Relaxed point defects in RuOsSi4 (Cmce)

Each is one defect in a periodic cell, named by the atoms that it adds and removes. Nearby atoms may have rearranged, and its site needn't be the most stable one. Unless it was free, the lattice is the bulk crystal's, which may come from another functional.

One Ru vacancy (Os12Ru11Si48, charge -4), loosely relaxed in r2SCAN:
71
Lattice="10.1423 0 0 5.0711 -4.0461 -8.1977 0 8.0922 -8.1977" pbc="T T T"
Si 8.799 4.381 -14.592
Si 11.447 4.443 -14.525
Si 6.453 4.462 -14.348
Si 13.926 4.459 -14.123
Os 10.181 2.478 -13.747
Si 6.365 2.263 -12.743
Si 13.897 2.269 -12.735
Ru 12.313 4.059 -12.251
Ru 7.984 4.034 -12.245
Si 6.367 5.821 -11.878
Si 3.779 5.875 -11.852
Si 8.841 1.794 -11.828
Si 11.453 1.814 -11.802
Os 5.057 1.551 -10.779
Os 10.137 5.593 -10.758
Si 8.849 -0.422 -10.451
Si 11.442 -0.411 -10.465
Si 6.354 3.669 -10.459
Si 3.761 3.668 -10.428
Si 6.347 -0.407 -10.052
Si 13.908 -0.408 -10.045
Si 8.856 3.643 -10.026
Si 11.432 3.684 -9.984
Os 10.154 1.532 -9.69
Os 5.057 5.637 -9.686
Si 8.819 -2.33 -8.67
Si 11.447 -2.258 -8.659
Si 3.759 1.804 -8.654
Si 6.366 1.801 -8.665
Si 8.884 5.851 -8.626
Si 1.462 6.048 -8.52
Ru 13.04 -4.042 -8.198
Ru 7.948 0.038 -8.232
Ru 12.314 -0.007 -8.194
Ru 2.893 4.005 -8.178
Ru 7.235 4.039 -8.201
Si 6.504 -1.986 -7.883
Si 13.953 -1.807 -7.771
Si 8.828 2.236 -7.754
Si 11.447 2.241 -7.733
Si 6.383 6.302 -7.73
Si 3.744 6.361 -7.722
Os 10.122 -1.587 -6.703
Os 5.076 2.508 -6.702
Os 10.096 6.549 -6.64
Si 3.781 0.393 -6.363
Si 6.357 0.366 -6.408
Si 8.84 4.448 -6.359
Si 1.276 4.458 -6.355
Si 8.828 0.377 -5.967
Si 11.426 0.379 -5.948
Si 3.778 4.461 -5.938
Si 6.369 4.455 -5.944
Os 5.064 -1.555 -5.621
Os 10.136 2.487 -5.62
Si 3.77 2.249 -4.573
Si 6.38 2.227 -4.586
Si 8.845 -1.835 -4.548
Si 11.431 -1.78 -4.503
Ru 2.897 0.016 -4.139
Ru 7.24 -0.022 -4.128
Ru 2.174 4.04 -4.095
Ru 7.96 4.05 -4.107
Si 8.824 1.778 -3.676
Si 1.286 1.78 -3.648
Os 5.104 1.565 -2.638
Si 8.851 -0.418 -2.263
Si 1.363 -0.395 -2.086
Si 6.371 -0.399 -1.868
Si 3.712 -0.34 -1.787
Os 10.09 1.544 -1.567

One Ru vacancy (Os12Ru11Si48, charge -3, atomic moments summing to 0.7 μB), loosely relaxed in r2SCAN:
71
Lattice="10.1423 0 0 5.0711 -4.0461 -8.1977 0 8.0922 -8.1977" pbc="T T T"
Si 8.811 4.385 -14.607
Si 11.449 4.446 -14.521
Si 6.428 4.456 -14.317
Si 13.924 4.456 -14.125
Os 10.202 2.473 -13.734
Si 6.357 2.257 -12.752
Si 13.897 2.264 -12.741
Ru 7.962 4.036 -12.286
Ru 12.318 4.058 -12.249
Si 6.36 5.825 -11.876
Si 8.842 1.797 -11.831
Si 11.463 1.811 -11.792
Si 3.773 5.87 -11.838
Os 5.056 1.551 -10.776
Os 10.11 5.583 -10.783
Si 8.858 -0.425 -10.461
Si 11.451 -0.406 -10.465
Si 6.349 3.658 -10.461
Si 3.762 3.669 -10.432
Si 6.351 -0.415 -10.052
Si 13.913 -0.407 -10.036
Si 8.842 3.634 -10.039
Si 11.421 3.691 -9.992
Os 15.172 -2.497 -9.749
Os 10.149 1.535 -9.687
Os 5.06 5.632 -9.684
Si 8.867 -2.317 -8.705
Si 11.465 -2.249 -8.664
Si 6.366 1.784 -8.661
Si 3.751 1.825 -8.649
Si 8.873 5.843 -8.642
Si 1.411 6.049 -8.58
Ru 7.955 -0.021 -8.224
Ru 12.316 0.01 -8.192
Ru 7.236 4.026 -8.204
Ru 2.89 4.086 -8.179
Si 6.481 -2.01 -7.835
Si 13.947 -1.801 -7.76
Si 8.824 2.222 -7.749
Si 11.448 2.261 -7.735
Si 6.402 6.295 -7.725
Si 3.808 6.365 -7.686
Os 10.119 -1.587 -6.709
Os 5.071 2.509 -6.704
Os 10.1 6.54 -6.663
Si 3.771 0.402 -6.352
Si 6.35 0.358 -6.404
Si 8.842 4.445 -6.363
Si 1.279 4.468 -6.349
Si 8.831 0.377 -5.959
Si 11.424 0.385 -5.946
Si 3.788 4.468 -5.926
Si 6.378 4.451 -5.94
Os 5.04 -1.548 -5.606
Os 10.136 2.49 -5.62
Si 8.835 -1.83 -4.564
Si 3.772 2.247 -4.568
Si 6.391 2.228 -4.594
Si 11.423 -1.784 -4.508
Ru 2.879 0.015 -4.105
Ru 7.245 -0.022 -4.131
Ru 2.172 4.04 -4.095
Ru 7.971 4.049 -4.107
Si 8.828 1.78 -3.667
Si 1.283 1.785 -3.639
Os 5.124 1.57 -2.648
Si 8.849 -0.419 -2.266
Si 1.345 -0.403 -2.101
Si 6.373 -0.401 -1.87
Si 3.728 -0.344 -1.779
Ru 7.968 0.002 -0.001

One Ru vacancy (Os12Ru11Si48, charge -5, atomic moments summing to 0.6 μB), loosely relaxed in r2SCAN:
71
Lattice="10.1423 0 0 5.0711 -4.0461 -8.1977 0 8.0922 -8.1977" pbc="T T T"
Si 8.8 4.408 -14.599
Si 11.447 4.46 -14.524
Si 6.438 4.474 -14.33
Si 13.921 4.466 -14.118
Os 10.18 2.483 -13.752
Si 6.368 2.263 -12.749
Si 13.893 2.266 -12.735
Ru 7.984 4.031 -12.255
Ru 12.307 4.05 -12.25
Si 6.368 5.818 -11.884
Si 8.838 1.792 -11.829
Si 11.451 1.813 -11.804
Si 3.77 5.876 -11.836
Os 5.058 1.545 -10.78
Os 10.112 5.586 -10.779
Si 11.444 -0.417 -10.466
Si 6.358 3.655 -10.461
Si 8.848 -0.433 -10.447
Si 3.758 3.658 -10.431
Si 6.352 -0.417 -10.049
Si 13.908 -0.415 -10.041
Si 8.85 3.631 -10.031
Si 11.427 3.69 -9.984
Os 10.156 1.532 -9.693
Os 5.069 5.612 -9.691
Si 8.826 -2.334 -8.654
Si 11.453 -2.255 -8.657
Si 3.759 1.808 -8.653
Si 6.373 1.797 -8.663
Si 8.88 5.847 -8.631
Si 1.46 6.053 -8.516
Ru 13.044 -4.043 -8.198
Ru 7.954 0.027 -8.222
Ru 12.315 -0.002 -8.202
Ru 2.897 4.014 -8.181
Ru 7.237 4.033 -8.198
Si 6.512 -2.002 -7.881
Si 13.953 -1.807 -7.765
Si 8.828 2.232 -7.752
Si 11.452 2.244 -7.734
Si 6.388 6.302 -7.736
Si 3.748 6.376 -7.737
Os 10.134 -1.56 -6.7
Os 5.078 2.512 -6.701
Os 10.088 6.552 -6.637
Si 3.779 0.405 -6.365
Si 6.356 0.362 -6.41
Si 1.279 4.466 -6.356
Si 8.835 4.453 -6.358
Si 8.828 0.388 -5.96
Si 11.435 0.394 -5.948
Si 3.775 4.478 -5.943
Si 6.371 4.464 -5.943
Os 5.045 -1.546 -5.608
Os 10.135 2.495 -5.62
Si 8.84 -1.831 -4.562
Si 6.383 2.225 -4.588
Si 3.772 2.255 -4.573
Si 11.439 -1.777 -4.5
Ru 2.906 0.026 -4.137
Ru 7.235 -0.024 -4.131
Ru 2.171 4.035 -4.097
Ru 7.964 4.048 -4.102
Si 8.824 1.775 -3.671
Si 1.292 1.775 -3.647
Os 5.104 1.562 -2.633
Si 8.848 -0.427 -2.267
Si 1.358 -0.416 -2.091
Si 6.37 -0.412 -1.867
Si 3.715 -0.359 -1.787
Os 10.092 1.537 -1.565

One Si vacancy (Os12Ru12Si47, charge -2, atomic moments summing to 1.5 μB), relaxed in r2SCAN:
71
Lattice="10.1423 0 0 5.0711 -4.0461 -8.1977 0 8.0922 -8.1977" pbc="T T T"
Si 11.334 4.462 -14.564
Si 6.459 4.475 -14.16
Si 13.912 4.464 -14.147
Os 10.186 2.459 -13.803
Si 6.371 2.253 -12.767
Si 13.915 2.253 -12.772
Ru 7.917 4.047 -12.271
Ru 12.328 4.033 -12.289
Si 8.847 1.821 -11.865
Si 6.364 5.85 -11.853
Si 11.441 1.791 -11.834
Si 3.768 5.853 -11.847
Os 5.072 1.528 -10.802
Os 10.138 5.57 -10.796
Si 11.438 -0.42 -10.46
Si 3.778 3.634 -10.455
Si 6.368 3.637 -10.473
Si 8.851 -0.432 -10.436
Si 6.366 -0.415 -10.039
Si 13.92 -0.414 -10.049
Si 8.85 3.617 -10.048
Si 11.437 3.633 -10.044
Os 5.056 -2.509 -9.713
Os 10.156 1.527 -9.694
Os 5.07 5.574 -9.707
Si 3.775 1.804 -8.667
Si 6.372 1.801 -8.666
Si 1.308 5.836 -8.664
Si 8.836 5.844 -8.669
Si 8.844 -2.286 -8.595
Si 11.427 -2.251 -8.632
Ru 7.96 0.007 -8.202
Ru 12.34 0.001 -8.21
Ru 2.898 4.049 -8.2
Ru 7.248 4.034 -8.205
Ru 2.155 8.056 -8.234
Si 6.393 -1.835 -7.729
Si 13.916 -1.811 -7.737
Si 8.841 2.242 -7.746
Si 11.457 2.249 -7.743
Si 3.79 6.343 -7.718
Si 6.361 6.305 -7.739
Os 10.16 -1.477 -6.671
Os 5.072 2.515 -6.703
Os 10.133 6.56 -6.707
Si 3.775 0.418 -6.359
Si 6.361 0.412 -6.368
Si 1.296 4.473 -6.362
Si 8.847 4.463 -6.369
Si 6.366 4.471 -5.952
Si 8.836 0.402 -5.919
Si 11.438 0.417 -5.947
Si 3.778 4.46 -5.941
Os 5.054 -1.512 -5.612
Os 10.145 2.521 -5.611
Si 8.81 -1.878 -4.648
Si 11.428 -1.805 -4.56
Si 6.369 2.246 -4.56
Si 3.773 2.255 -4.562
Ru 2.889 0.017 -4.099
Ru 7.237 0.005 -4.101
Ru 2.177 4.035 -4.094
Ru 7.966 4.05 -4.114
Si 8.837 1.795 -3.657
Si 1.294 1.797 -3.636
Os 5.077 1.534 -2.6
Si 1.295 -0.416 -2.259
Si 8.843 -0.426 -2.277
Si 3.775 -0.412 -1.826
Si 6.363 -0.419 -1.849
Ru 7.958 0.003 -0.018

One Si vacancy (Os12Ru12Si47, charge -1, atomic moments summing to 0.8 μB), relaxed in r2SCAN:
71
Lattice="10.1423 0 0 5.0711 -4.0461 -8.1977 0 8.0922 -8.1977" pbc="T T T"
Si 11.376 4.455 -14.57
Si 6.396 4.492 -14.14
Si 13.908 4.466 -14.145
Os 10.188 2.462 -13.832
Si 6.369 2.248 -12.775
Si 13.911 2.25 -12.774
Ru 12.325 4.034 -12.291
Ru 7.919 4.059 -12.295
Si 8.843 1.825 -11.879
Si 6.363 5.864 -11.863
Si 11.431 1.798 -11.84
Si 3.766 5.85 -11.843
Os 5.077 1.525 -10.808
Os 10.144 5.576 -10.78
Si 11.434 -0.418 -10.464
Si 3.779 3.625 -10.463
Si 6.37 3.627 -10.488
Si 8.848 -0.424 -10.442
Si 13.919 -0.416 -10.05
Si 8.857 3.62 -10.06
Si 6.37 -0.416 -10.039
Si 11.44 3.63 -10.043
Os 5.07 -2.51 -9.699
Os 10.152 1.53 -9.701
Os 5.085 5.562 -9.726
Si 3.776 1.795 -8.673
Si 6.373 1.799 -8.666
Si 1.313 5.832 -8.65
Si 8.84 5.847 -8.668
Si 8.85 -2.268 -8.624
Si 11.427 -2.252 -8.632
Ru 7.96 0.003 -8.197
Ru 12.331 -0.006 -8.21
Ru 2.901 4.035 -8.205
Ru 7.249 4.038 -8.221
Ru 2.191 8.052 -8.176
Si 8.84 2.241 -7.751
Si 6.373 6.306 -7.762
Si 6.393 -1.823 -7.717
Si 13.916 -1.805 -7.733
Si 11.45 2.24 -7.743
Si 3.809 6.301 -7.748
Os 5.063 2.52 -6.705
Os 10.133 6.56 -6.704
Os 10.148 -1.511 -6.648
Si 3.765 0.422 -6.356
Si 6.355 0.421 -6.363
Si 1.291 4.465 -6.364
Si 8.846 4.458 -6.374
Si 6.366 4.467 -5.961
Si 8.831 0.402 -5.921
Si 11.429 0.401 -5.943
Si 3.768 4.452 -5.946
Os 5.044 -1.503 -5.608
Os 10.142 2.512 -5.613
Si 8.805 -1.834 -4.595
Si 3.766 2.254 -4.561
Si 6.362 2.253 -4.56
Si 11.427 -1.811 -4.547
Ru 2.884 0.015 -4.085
Ru 7.234 0.02 -4.095
Ru 2.175 4.036 -4.097
Ru 7.958 4.054 -4.119
Si 8.84 1.8 -3.652
Si 1.293 1.798 -3.633
Os 5.071 1.534 -2.596
Si 8.85 -0.415 -2.269
Si 1.311 -0.411 -2.228
Si 3.789 -0.418 -1.821
Si 6.371 -0.411 -1.85
Ru 7.967 0.007 -0.019

One interstitial Ru atom (Os12Ru13Si48, charge -2), loosely relaxed in r2SCAN:
73
Lattice="10.1423 0 0 5.0711 -4.0461 -8.1977 0 8.0922 -8.1977" pbc="T T T"
Si 8.856 4.461 -14.547
Si 11.43 4.452 -14.545
Si 6.368 4.481 -14.152
Si 13.924 4.442 -14.112
Os 10.14 2.508 -13.798
Si 13.899 2.247 -12.78
Si 6.381 2.264 -12.772
Ru 12.315 4.039 -12.295
Ru 7.975 4.057 -12.307
Si 8.847 1.803 -11.839
Si 11.444 1.792 -11.842
Si 3.762 5.847 -11.83
Si 6.378 5.841 -11.835
Os 5.073 1.578 -10.888
Os 10.144 5.582 -10.795
Si 11.427 -0.42 -10.474
Si 3.785 3.638 -10.477
Si 6.372 3.614 -10.463
Si 8.867 -0.42 -10.45
Si 13.871 -0.441 -10.162
Si 8.858 3.619 -10.055
Si 6.428 -0.373 -10.015
Si 11.441 3.64 -10.044
Os 10.171 1.547 -9.719
Os 5.072 5.57 -9.705
Si 8.86 -2.254 -8.657
Si 11.432 -2.261 -8.673
Si 6.46 1.778 -8.659
Si 3.648 1.885 -8.741
Si 8.843 5.839 -8.668
Si 1.299 5.854 -8.661
Ru 8.17 0.001 -8.191
Ru 12.189 -0.012 -8.199
Ru 2.883 4.08 -8.198
Ru 7.276 4.055 -8.22
Ru 2.201 8.077 -8.182
Ru 7.936 8.053 -8.191
Ru 4.77 -0.046 -8.131
Si 6.475 -1.777 -7.753
Si 13.748 -1.923 -7.661
Si 8.862 2.255 -7.742
Si 11.446 2.255 -7.728
Si 3.778 6.293 -7.734
Si 6.366 6.271 -7.733
Os 10.166 -1.545 -6.673
Os 5.083 2.55 -6.668
Os 10.143 6.567 -6.704
Si 6.443 0.402 -6.371
Si 1.296 4.478 -6.355
Si 8.85 4.468 -6.372
Si 3.69 0.492 -6.21
Si 6.364 4.454 -5.97
Si 8.867 0.423 -5.93
Si 11.414 0.43 -5.932
Si 3.78 4.46 -5.942
Os 10.146 2.529 -5.595
Os 5.061 -1.572 -5.546
Si 8.847 -1.795 -4.56
Si 6.371 2.233 -4.574
Si 11.446 -1.795 -4.543
Si 3.776 2.279 -4.54
Ru 2.88 0.009 -4.056
Ru 7.265 -0.003 -4.083
Ru 2.192 4.052 -4.106
Ru 7.952 4.055 -4.148
Si 1.305 1.824 -3.611
Si 8.85 1.789 -3.649
Os 5.08 1.52 -2.602
Si 1.292 -0.411 -2.24
Si 8.848 -0.414 -2.246
Si 3.782 -0.425 -1.829
Si 6.366 -0.432 -1.849
Os 0.027 1.497 -1.536

One interstitial Ru atom (Os12Ru13Si48, charge -4), loosely relaxed in r2SCAN:
73
Lattice="10.1423 0 0 5.0711 -4.0461 -8.1977 0 8.0922 -8.1977" pbc="T T T"
Si 8.877 4.464 -14.483
Si 11.358 4.485 -14.482
Si 13.786 4.377 -14.031
Si 6.474 4.469 -14.004
Os 10.132 2.475 -13.737
Si 13.94 2.258 -12.77
Si 6.436 2.236 -12.72
Ru 12.261 4.038 -12.224
Ru 8.035 4.053 -12.208
Si 8.857 1.8 -11.795
Si 11.44 1.802 -11.805
Si 3.772 5.827 -11.845
Si 6.397 5.835 -11.79
Os 5.082 1.553 -10.815
Os 10.162 5.6 -10.718
Si 8.852 -0.412 -10.458
Si 11.418 -0.401 -10.483
Si 3.775 3.61 -10.455
Si 6.392 3.622 -10.441
Si 6.395 -0.372 -10.096
Si 13.92 -0.363 -10.127
Si 11.438 3.649 -9.99
Si 8.871 3.665 -9.97
Os 10.147 1.539 -9.688
Os 5.068 5.51 -9.725
Si 11.318 -2.21 -8.657
Si 3.779 1.788 -8.659
Si 6.387 1.802 -8.663
Si 8.835 -2.254 -8.633
Si 1.342 5.846 -8.633
Si 8.806 5.965 -8.561
Si 13.645 -1.815 -8.207
Ru 8.007 0.059 -8.213
Ru 12.274 0.074 -8.222
Ru 2.947 4.008 -8.209
Ru 7.248 4.019 -8.184
Ru 7.588 8.061 -8.193
Ru 2.38 7.985 -8.143
Si 6.498 -1.731 -7.932
Si 8.852 2.264 -7.737
Si 11.461 2.266 -7.741
Si 3.829 6.225 -7.716
Si 6.305 6.227 -7.709
Ru 5 -3.384 -7.599
Os 5.088 2.477 -6.705
Os 10.101 -1.497 -6.644
Os 0.133 6.395 -6.618
Si 3.802 0.281 -6.405
Si 6.359 0.359 -6.359
Si 1.365 4.408 -6.366
Si 8.879 4.453 -6.371
Si 11.455 0.411 -5.962
Si 8.836 0.429 -5.938
Si 3.803 4.431 -5.934
Si 6.37 4.447 -5.945
Os 10.158 2.519 -5.658
Os 5.153 -1.572 -5.498
Si 3.78 2.209 -4.608
Si 6.366 2.236 -4.566
Si 8.849 -1.766 -4.49
Si 11.426 -1.779 -4.502
Ru 2.917 -0.009 -4.138
Ru 7.229 0.009 -4.094
Ru 2.227 4.036 -4.113
Ru 7.949 4.079 -4.136
Si 8.834 1.805 -3.757
Si 1.347 1.787 -3.749
Os 5.04 1.549 -2.62
Si 1.31 -0.358 -2.201
Si 8.797 -0.35 -2.172
Si 3.782 -0.46 -1.855
Si 6.29 -0.436 -1.87
Os 10.163 1.63 -1.839

One interstitial Ru atom (Os12Ru13Si48, charge -3, atomic moments summing to 0.9 μB), loosely relaxed in r2SCAN:
73
Lattice="10.1423 0 0 5.0711 -4.0461 -8.1977 0 8.0922 -8.1977" pbc="T T T"
Si 8.876 4.467 -14.493
Si 11.367 4.474 -14.488
Si 6.482 4.431 -14.014
Si 13.777 4.396 -14.017
Os 10.13 2.482 -13.748
Si 6.414 2.241 -12.722
Si 13.912 2.246 -12.749
Ru 12.258 4.038 -12.216
Ru 8.028 4.053 -12.216
Si 8.854 1.799 -11.803
Si 11.435 1.796 -11.808
Si 3.77 5.828 -11.845
Si 6.386 5.836 -11.811
Os 5.08 1.548 -10.811
Os 10.154 5.607 -10.725
Si 8.861 -0.411 -10.464
Si 11.424 -0.406 -10.483
Si 3.77 3.612 -10.448
Si 6.385 3.622 -10.446
Si 6.404 -0.369 -10.089
Si 13.927 -0.371 -10.114
Si 11.43 3.649 -9.989
Si 8.865 3.656 -9.98
Os 10.146 1.537 -9.692
Os 5.067 5.516 -9.729
Si 11.351 -2.226 -8.653
Si 3.768 1.796 -8.664
Si 6.386 1.798 -8.662
Si 8.863 -2.24 -8.65
Si 1.333 5.857 -8.617
Si 8.8 5.908 -8.582
Ru 8.026 0.056 -8.21
Ru 12.268 0.073 -8.227
Ru 2.93 4.022 -8.203
Ru 7.234 4.014 -8.189
Ru 2.383 8.023 -8.175
Ru 7.654 8.036 -8.18
Si 13.678 -1.78 -8.135
Si 6.509 -1.711 -7.919
Si 8.851 2.262 -7.735
Si 11.455 2.266 -7.737
Si 3.818 6.241 -7.725
Si 6.304 6.228 -7.715
Ru 5.02 -3.382 -7.589
Os 10.114 -1.505 -6.652
Os 5.077 2.484 -6.709
Os 0.06 6.394 -6.612
Si 3.794 0.317 -6.405
Si 6.36 0.368 -6.366
Si 1.338 4.417 -6.362
Si 8.853 4.433 -6.363
Si 11.452 0.413 -5.962
Si 8.841 0.423 -5.933
Si 3.792 4.44 -5.935
Si 6.362 4.446 -5.944
Os 10.155 2.514 -5.645
Os 5.117 -1.554 -5.526
Si 3.783 2.219 -4.602
Si 6.37 2.233 -4.57
Si 8.85 -1.771 -4.499
Si 11.431 -1.783 -4.51
Ru 2.927 -0.012 -4.14
Ru 7.232 -0.001 -4.102
Ru 2.218 4.044 -4.111
Ru 7.946 4.061 -4.128
Si 1.349 1.792 -3.741
Si 8.841 1.795 -3.734
Os 5.06 1.545 -2.619
Si 1.328 -0.371 -2.236
Si 8.812 -0.35 -2.177
Si 3.799 -0.45 -1.864
Si 6.313 -0.439 -1.867
Os 10.188 1.621 -1.799

One interstitial Os atom (Os13Ru12Si48, charge -2), loosely relaxed in r2SCAN:
73
Lattice="10.1423 0 0 5.0711 -4.0461 -8.1977 0 8.0922 -8.1977" pbc="T T T"
Si 8.924 4.468 -14.49
Si 11.401 4.476 -14.491
Si 6.542 4.384 -14.02
Si 13.787 4.395 -13.988
Os 10.15 2.485 -13.748
Si 6.383 2.232 -12.728
Si 13.875 2.24 -12.726
Ru 8.032 4.043 -12.224
Ru 12.252 4.05 -12.206
Si 8.851 1.792 -11.813
Si 11.431 1.799 -11.798
Si 3.76 5.839 -11.828
Si 6.373 5.824 -11.842
Os 5.064 1.544 -10.808
Os 10.144 5.613 -10.729
Si 8.863 -0.408 -10.475
Si 11.421 -0.406 -10.481
Si 6.38 3.616 -10.454
Si 3.764 3.619 -10.437
Si 6.368 -0.371 -10.103
Si 13.885 -0.367 -10.092
Si 8.861 3.643 -9.99
Si 11.423 3.658 -9.98
Os 10.142 1.54 -9.692
Os 5.083 5.521 -9.736
Si 8.927 -2.23 -8.662
Si 11.405 -2.232 -8.652
Si 3.754 1.803 -8.664
Si 6.38 1.8 -8.665
Si 1.348 5.888 -8.581
Si 8.804 5.855 -8.623
Ru 8.035 0.073 -8.228
Ru 12.255 0.059 -8.215
Ru 2.912 4.024 -8.191
Ru 7.219 4.021 -8.197
Ru 2.468 8.042 -8.169
Ru 7.745 8.036 -8.178
Si 6.596 -1.737 -8.061
Si 13.737 -1.699 -7.951
Si 8.843 2.267 -7.735
Si 11.443 2.266 -7.732
Si 3.839 6.233 -7.721
Si 6.321 6.244 -7.72
Os 5.099 -3.388 -7.588
Os 10.145 -1.502 -6.654
Os 5.067 2.484 -6.711
Os 10.1 6.389 -6.612
Si 6.354 0.347 -6.401
Si 3.783 0.364 -6.378
Si 1.299 4.427 -6.363
Si 8.812 4.41 -6.359
Si 8.836 0.415 -5.947
Si 11.443 0.426 -5.947
Si 3.783 4.446 -5.932
Si 6.352 4.445 -5.945
Os 5.046 -1.57 -5.568
Os 10.144 2.51 -5.638
Si 3.778 2.233 -4.584
Si 6.365 2.224 -4.588
Si 8.854 -1.78 -4.518
Si 11.435 -1.772 -4.499
Ru 2.919 0.003 -4.119
Ru 7.211 -0.027 -4.133
Ru 2.199 4.038 -4.111
Ru 7.931 4.056 -4.124
Si 1.306 1.788 -3.719
Si 8.798 1.791 -3.744
Os 5.084 1.543 -2.623
Si 8.806 -0.379 -2.24
Si 1.34 -0.347 -2.192
Si 3.827 -0.442 -1.863
Si 6.338 -0.443 -1.869
Os 10.097 1.617 -1.782

One interstitial Os atom (Os13Ru12Si48, charge -4), loosely relaxed in r2SCAN:
73
Lattice="10.1423 0 0 5.0711 -4.0461 -8.1977 0 8.0922 -8.1977" pbc="T T T"
Si 8.856 4.478 -14.556
Si 11.439 4.48 -14.549
Si 13.911 4.441 -14.1
Si 6.377 4.487 -14.149
Os 10.145 2.511 -13.808
Si 6.428 2.287 -12.845
Si 13.884 2.255 -12.832
Ru 12.289 4.024 -12.293
Ru 8.009 4.064 -12.32
Si 11.448 1.779 -11.853
Si 8.853 1.802 -11.849
Si 3.749 5.834 -11.799
Si 6.397 5.832 -11.814
Os 5.11 1.651 -10.991
Os 10.15 5.576 -10.801
Si 11.448 -0.428 -10.475
Si 3.784 3.624 -10.489
Si 6.388 3.631 -10.489
Si 8.856 -0.425 -10.45
Si 13.927 -0.334 -10.139
Si 8.857 3.602 -10.062
Si 6.384 -0.297 -10.011
Si 11.449 3.614 -10.048
Os 5.076 -2.5 -9.738
Os 10.174 1.531 -9.725
Os 5.072 5.572 -9.68
Si 3.685 1.832 -8.786
Si 8.854 -2.26 -8.66
Si 11.416 -2.275 -8.682
Si 6.425 1.755 -8.695
Si 1.316 5.845 -8.682
Si 8.84 5.817 -8.684
Ru 8.183 -0.009 -8.184
Ru 12.171 -0.02 -8.202
Ru 7.263 4.048 -8.233
Ru 2.899 4.077 -8.211
Ru 7.943 8.018 -8.209
Ru 2.19 8.077 -8.188
Os 4.763 -0.167 -7.972
Si 6.513 -1.789 -7.724
Si 8.857 2.256 -7.748
Si 11.455 2.26 -7.738
Si 3.774 6.294 -7.727
Si 6.372 6.268 -7.733
Si 13.611 -1.966 -7.576
Os 10.146 6.572 -6.751
Os 10.155 -1.531 -6.679
Os 5.07 2.51 -6.669
Si 6.46 0.383 -6.351
Si 1.306 4.497 -6.376
Si 8.847 4.484 -6.389
Si 3.655 0.524 -6.136
Si 6.359 4.45 -5.983
Si 3.781 4.465 -5.956
Si 8.867 0.442 -5.922
Si 11.396 0.449 -5.928
Os 10.144 2.545 -5.593
Os 5.07 -1.62 -5.485
Si 8.849 -1.784 -4.561
Si 6.372 2.23 -4.576
Si 11.466 -1.793 -4.547
Si 3.777 2.295 -4.516
Ru 7.95 4.036 -4.156
Ru 7.27 0.011 -4.08
Ru 2.201 4.053 -4.126
Ru 2.88 0.028 -4.023
Si 1.302 1.848 -3.591
Si 8.843 1.817 -3.625
Os 5.083 1.513 -2.597
Si 1.279 -0.399 -2.236
Si 8.856 -0.407 -2.247
Si 6.371 -0.456 -1.85
Si 3.775 -0.446 -1.816

One interstitial Os atom (Os13Ru12Si48, charge -3, atomic moments summing to 0.8 μB), loosely relaxed in r2SCAN:
73
Lattice="10.1423 0 0 5.0711 -4.0461 -8.1977 0 8.0922 -8.1977" pbc="T T T"
Si 8.92 4.465 -14.491
Si 11.406 4.475 -14.491
Si 6.535 4.412 -14.017
Si 13.797 4.402 -13.989
Os 10.151 2.481 -13.747
Si 6.378 2.239 -12.737
Si 13.879 2.243 -12.734
Ru 8.033 4.047 -12.218
Ru 12.253 4.049 -12.201
Si 8.85 1.797 -11.811
Si 11.431 1.802 -11.797
Si 3.759 5.841 -11.823
Si 6.375 5.827 -11.833
Os 5.066 1.548 -10.808
Os 10.146 5.613 -10.723
Si 8.861 -0.407 -10.471
Si 11.422 -0.406 -10.478
Si 6.381 3.615 -10.453
Si 3.765 3.618 -10.437
Si 6.364 -0.374 -10.108
Si 13.886 -0.369 -10.099
Si 8.862 3.647 -9.988
Si 11.424 3.663 -9.976
Os 10.142 1.541 -9.691
Os 5.083 5.515 -9.731
Si 8.922 -2.232 -8.659
Si 11.407 -2.234 -8.65
Si 3.756 1.798 -8.663
Si 6.377 1.796 -8.662
Si 1.343 5.897 -8.578
Si 8.809 5.862 -8.623
Ru 8.033 0.076 -8.226
Ru 12.257 0.06 -8.212
Ru 2.915 4.016 -8.19
Ru 7.22 4.015 -8.2
Ru 2.48 8.025 -8.177
Ru 7.734 8.024 -8.185
Si 6.597 -1.752 -8.086
Si 13.744 -1.712 -7.981
Si 8.844 2.266 -7.737
Si 11.443 2.265 -7.733
Si 3.839 6.225 -7.721
Si 6.319 6.239 -7.721
Os 5.101 -3.382 -7.583
Os 10.146 -1.504 -6.653
Os 5.065 2.484 -6.71
Os 10.098 6.374 -6.615
Si 6.351 0.338 -6.398
Si 3.787 0.352 -6.377
Si 1.3 4.426 -6.364
Si 8.809 4.408 -6.36
Si 8.833 0.414 -5.947
Si 11.445 0.424 -5.947
Si 3.782 4.444 -5.933
Si 6.352 4.442 -5.947
Os 10.144 2.51 -5.644
Os 5.054 -1.539 -5.519
Si 3.775 2.23 -4.584
Si 6.362 2.222 -4.589
Si 8.856 -1.778 -4.512
Si 11.436 -1.77 -4.491
Ru 2.912 0.008 -4.117
Ru 7.214 -0.022 -4.127
Ru 2.202 4.044 -4.112
Ru 7.925 4.06 -4.127
Si 8.795 1.794 -3.754
Si 1.306 1.79 -3.727
Os 5.082 1.547 -2.62
Si 8.812 -0.377 -2.231
Si 1.329 -0.34 -2.179
Si 3.827 -0.446 -1.866
Si 6.336 -0.444 -1.869
Os 10.092 1.619 -1.812
